Relaxed surfaces of Hg2MgSe3 (Cc)

Miller indices refer to the conventional cell with roughly a = 7.4 Å, b = 12.9 Å, c = 7.4 Å, beta = 109.5°. A slab's termination, or an adsorbate's site, needn't be the most stable one. Unless it was free, the lattice is the bulk crystal's, which may come from another functional.

A (010) slab (8 Hg, 4 Mg and 12 Se atoms), relaxed in r2SCAN+rVV10 with the first 8 atoms held:
24
Lattice="7.4266 0 0 -2.5079 7.0205 0 0 0 25.1179" pbc="T T F"
Hg 6.175 3.498 11.427
Se -1.309 6.16 11.41
Se 3.658 2.65 11.528
Hg 1.208 7.008 11.511
Hg 7.423 0.001 13.623
Se 0.051 2.662 13.59
Mg 2.468 3.529 13.618
Se 2.42 6.089 13.698
Se 3.709 2.677 6.947
Se -1.427 6.13 7.115
Hg 3.316 0.228 7.717
Mg 5.887 3.697 7.721
Hg 2.614 3.475 9.186
Se 0.054 2.562 9.289
Mg -2.482 7.017 9.261
Se 2.531 6.142 9.375
Se 3.735 2.567 15.632
Se -1.155 6.101 15.723
Mg 3.755 0 15.827
Hg -1.14 3.412 15.895
Hg 7.099 0.215 17.349
Hg 2.144 3.765 17.319
Se 2.309 6.243 18.026
Se -0.06 2.666 18.166

A (010) slab (8 Hg, 4 Mg and 12 Se atoms), relaxed in r2SCAN+rVV10:
24
Lattice="7.4266 0 0 -2.5079 7.0205 0 0 0 25.2079" pbc="T T F"
Se 3.733 2.556 6.943
Se -1.21 6.164 7.017
Mg 3.447 0.203 7.834
Hg 5.906 3.702 7.817
Hg 2.514 3.501 9.036
Hg -2.434 6.942 9.182
Se 2.477 6.113 9.485
Se 0.056 2.588 9.562
Se 3.83 2.6 11.349
Se -1.249 6.055 11.509
Mg -1.19 3.487 11.653
Hg 1.23 6.988 11.807
Hg 2.484 3.478 13.401
Mg -2.444 6.997 13.555
Se 0.005 2.545 13.699
Se 2.576 6.11 13.859
Se -1.198 6.098 15.646
Se 3.731 2.603 15.722
Hg -1.18 3.432 16.026
Hg 1.26 7.012 16.172
Hg 7.16 0.192 17.391
Mg 2.193 3.713 17.374
Se 0.044 2.654 18.191
Se 2.479 6.066 18.265

A (33-1) slab (20 Hg, 10 Mg and 30 Se atoms), relaxed in r2SCAN+rVV10 with the first 12 atoms held:
60
Lattice="7.425 0 0 -0.0485 21.0616 0 0 0 23.0281" pbc="T T F"
Se 4.694 2.589 11.447
Se 2.18 6.171 11.448
Mg 4.65 0.03 11.519
Hg 2.195 3.509 11.495
Hg 7.088 7.032 11.516
Hg 4.623 10.542 11.506
Hg 2.097 14.039 11.538
Se 2.054 16.702 11.507
Mg 7.074 17.581 11.525
Se 6.98 20.14 11.533
Se 7.144 9.693 11.558
Se 4.622 13.203 11.581
Se 7.079 9.738 6.995
Se 4.601 13.182 7.032
Se 2.23 16.675 6.969
Se 7.134 20.24 6.963
Se 4.78 2.763 7.105
Se 2.257 6.296 7.115
Mg 4.911 10.793 7.731
Mg 2.453 14.281 7.724
Hg 0 17.779 7.719
Hg 4.965 0.278 7.792
Hg 2.528 3.814 7.81
Hg 7.396 7.275 7.786
Hg 0.803 10.494 9.226
Hg 5.731 14.012 9.24
Hg 3.292 17.505 9.211
Mg 5.851 3.524 9.309
Mg 3.349 7.061 9.304
Se 3.367 9.626 9.334
Se 0.866 13.177 9.337
Hg 0.77 20.985 9.252
Se 0.824 2.614 9.385
Se 5.728 6.091 9.41
Se 5.833 16.68 9.466
Se 3.321 20.176 9.483
Se 3.306 9.641 13.643
Se 0.762 13.076 13.647
Se 5.832 16.624 13.561
Se 3.346 20.179 13.566
Se 0.916 2.622 13.666
Se 5.799 6.137 13.672
Mg 0.901 10.51 13.738
Mg 5.814 14.06 13.736
Hg 5.78 3.456 13.765
Hg 3.237 6.97 13.816
Hg 3.281 17.495 13.775
Hg 0.796 21 13.772
Hg 5.054 10.798 15.238
Hg 2.456 14.25 15.241
Hg 4.96 0.257 15.297
Mg 2.468 3.73 15.307
Mg 7.402 7.204 15.292
Hg -0.032 17.792 15.287
Se 7.264 9.637 15.878
Se 4.744 13.27 15.922
Se 4.666 2.731 16.036
Se 2.118 6.109 16.019
Se 2.212 16.714 16.042
Se 7.151 20.253 16.068

A (101) slab (20 Hg, 10 Mg and 30 Se atoms), relaxed in r2SCAN+rVV10 with the first 12 atoms held:
60
Lattice="12.1648 0 0 0 12.8595 0 0 0 23.0128" pbc="T T F"
Se 4.553 0.986 11.446
Se 10.635 5.444 11.446
Hg 6.073 3.173 11.498
Hg 12.156 3.257 11.498
Mg 0.004 7.495 11.527
Hg 6.086 7.491 11.505
Se 10.689 9.586 11.496
Se 4.607 9.704 11.496
Hg 0.004 11.799 11.505
Mg 6.086 11.794 11.527
Se 10.61 1.094 11.567
Se 4.527 5.336 11.567
Se 10.59 0.989 6.984
Se 4.508 5.441 6.984
Se 4.517 9.592 6.977
Se 10.599 9.697 6.977
Se 4.366 1.094 7.106
Se 10.448 5.336 7.106
Mg 5.725 7.515 7.735
Mg 11.807 11.774 7.735
Hg 5.649 3.235 7.761
Hg 11.731 3.194 7.761
Hg 11.714 7.48 7.775
Hg 5.632 11.81 7.775
Hg 9.239 1.034 9.218
Hg 3.157 5.395 9.218
Hg 3.143 9.638 9.208
Hg 9.225 9.651 9.208
Mg 3.061 1.07 9.319
Mg 9.144 5.36 9.319
Se 7.655 7.453 9.335
Se 1.573 11.837 9.335
Se 1.616 3.192 9.38
Se 7.698 3.238 9.38
Se 1.533 7.518 9.47
Se 7.616 11.771 9.47
Se 7.699 3.176 13.625
Se 1.617 3.254 13.625
Se 1.561 7.454 13.557
Se 7.643 11.836 13.557
Mg 9.143 1.054 13.73
Mg 3.061 5.376 13.73
Se 7.671 7.538 13.661
Se 1.589 11.752 13.661
Hg 3.164 1.065 13.766
Hg 9.246 5.365 13.766
Hg 3.191 9.588 13.79
Hg 9.273 9.701 13.79
Hg 11.735 3.142 15.249
Hg 5.653 3.288 15.249
Mg 5.748 7.519 15.271
Hg 11.772 7.495 15.296
Hg 5.689 11.794 15.296
Mg 11.83 11.77 15.271
Se 10.516 0.959 15.871
Se 4.433 5.471 15.871
Se 4.486 1.102 16.042
Se 10.569 5.328 16.042
Se 4.534 9.594 16.044
Se 10.617 9.695 16.044

A (13-3) slab (20 Hg, 10 Mg and 30 Se atoms), relaxed in r2SCAN+rVV10 with the first 12 atoms held:
60
Lattice="12.8507 0 0 -4.2658 12.1344 0 0 0 23.0549" pbc="T T F"
Hg 5.152 1.232 11.505
Se 3.049 2.857 11.519
Mg 10.906 3.282 11.5
Se 8.823 4.784 11.522
Mg 3.776 5.313 11.506
Se 1.664 6.774 11.499
Hg 9.487 7.359 11.548
Se 7.282 8.841 11.46
Hg 2.327 9.351 11.509
Se 0.104 10.82 11.509
Hg 8.052 11.388 11.519
Se 10.17 0.829 11.595
Se 10.098 0.807 6.974
Se 3.002 2.775 6.97
Se 8.722 4.771 6.965
Se 1.551 6.817 6.972
Se 7.133 8.776 7.087
Se 0.034 10.923 7.15
Mg 4.81 1.177 7.718
Mg 10.553 3.186 7.667
Hg 7.629 11.222 7.741
Hg 3.439 5.215 7.758
Hg 9.082 7.226 7.775
Hg 1.92 9.269 7.766
Hg 1.734 2.335 9.224
Hg 7.478 4.337 9.229
Hg 0.288 6.298 9.22
Hg 8.898 0.357 9.264
Se 6.62 1.794 9.347
Mg 5.906 8.349 9.294
Mg -1.214 10.389 9.301
Se -0.563 3.757 9.391
Se -1.861 7.905 9.404
Se 3.866 9.905 9.394
Se -3.297 11.892 9.376
Se 5.259 5.872 9.492
Se 6.699 1.765 13.618
Se -0.541 3.803 13.576
Se 5.14 5.789 13.619
Se 3.843 9.905 13.636
Se -3.253 11.907 13.637
Mg 8.771 0.247 13.717
Se -1.881 7.887 13.708
Mg -1.199 10.362 13.712
Hg 1.705 2.372 13.838
Hg 7.412 4.357 13.789
Hg 0.339 6.325 13.805
Hg 6.024 8.327 13.799
Hg 4.786 1.121 15.266
Hg 10.441 3.104 15.268
Mg 9.155 7.203 15.299
Hg 1.937 9.225 15.276
Hg 7.668 11.234 15.252
Mg 3.422 5.191 15.351
Se 9.991 0.657 15.937
Se 0.008 10.81 15.927
Se 8.667 4.849 16.042
Se 7.316 8.765 16.025
Se 2.987 2.818 16.077
Se 1.589 6.768 16.066

A (001) slab (16 Hg, 8 Mg and 24 Se atoms), relaxed in r2SCAN+rVV10 with the first 18 atoms held:
48
Lattice="7.425 0 0 -0.0033 12.8624 0 0 0 28.379" pbc="T T F"
Se 4.694 2.757 13.248
Se 0.98 9.188 13.248
Se 0.973 0.503 13.331
Se 0.848 4.842 13.319
Se 4.684 6.934 13.331
Se 4.559 11.273 13.319
Hg 5.877 0.559 14.18
Hg 2.195 2.713 14.167
Mg 5.868 4.827 14.198
Hg 2.163 6.99 14.18
Hg 5.906 9.144 14.167
Mg 2.154 11.258 14.198
Se 5.876 0.494 16.842
Se 2.18 2.771 16.83
Se 5.775 4.829 16.758
Se 2.162 6.926 16.842
Se 5.891 9.202 16.83
Se 2.06 11.26 16.758
Hg 4.587 7.147 6.976
Hg 4.6 11.059 6.966
Mg 5.778 9.102 8.801
Se 3.409 0.605 9.586
Se 6.886 2.67 9.622
Se 3.404 4.748 9.598
Se 7.154 7.099 9.694
Se 7.153 11.111 9.697
Se 3.456 9.103 9.888
Hg 1 0.798 10.493
Hg 0.992 4.556 10.498
Mg 4.54 2.672 10.628
Hg 4.668 11.484 10.636
Hg 4.661 6.732 10.651
Mg 1.013 9.1 10.665
Hg 3.357 0.558 17.187
Mg 7.107 11.306 17.601
Hg 7.097 2.734 17.693
Mg 3.408 4.819 17.715
Hg 7.08 6.983 17.722
Hg 3.373 9.099 17.704
Se 0.184 11.457 20.202
Se 3.395 4.511 20.273
Hg 0.849 4.847 20.343
Se 6.635 2.587 20.364
Se 6.944 7.062 20.434
Mg 4.434 6.782 20.452
Se 3.27 9.057 20.481
Hg 5.426 10.265 20.51
Se 0.525 0.799 21.138

A (010) slab (12 Hg, 6 Mg and 18 Se atoms), relaxed in r2SCAN+rVV10 with the first 12 atoms held:
36
Lattice="7.4266 0 0 -2.5079 7.0205 0 0 0 31.5477" pbc="T T F"
Hg 7.423 0.001 13.623
Se 0.051 2.662 13.59
Mg 2.468 3.529 13.618
Se 2.42 6.089 13.698
Mg 3.722 0.019 15.75
Se 3.674 2.578 15.67
Hg 6.169 3.511 15.745
Se -1.203 6.172 15.778
Se 2.404 6.16 17.84
Hg 2.462 3.498 17.857
Hg 4.921 7.008 17.941
Se -0.055 2.65 17.958
Se 3.683 2.675 6.932
Se -1.458 6.17 7.098
Hg 3.298 0.226 7.747
Mg 5.835 3.743 7.718
Hg 2.534 3.52 9.117
Mg 7.401 0.038 9.227
Se -0.002 2.601 9.29
Se 2.49 6.171 9.42
Se -1.351 6.185 11.373
Se 3.62 2.69 11.48
Hg 6.147 3.516 11.475
Hg 3.662 0.037 11.584
Hg 3.646 0.079 19.961
Mg 6.156 3.55 20.009
Se 3.717 2.719 20.08
Se -1.333 6.118 20.171
Se -0.044 2.598 22.062
Se 2.505 6.147 22.101
Mg 7.41 0.035 22.287
Hg 2.463 3.49 22.398
Hg 3.353 0.233 23.747
Hg 5.798 3.813 23.749
Se -1.439 6.282 24.469
Se 3.609 2.681 24.605
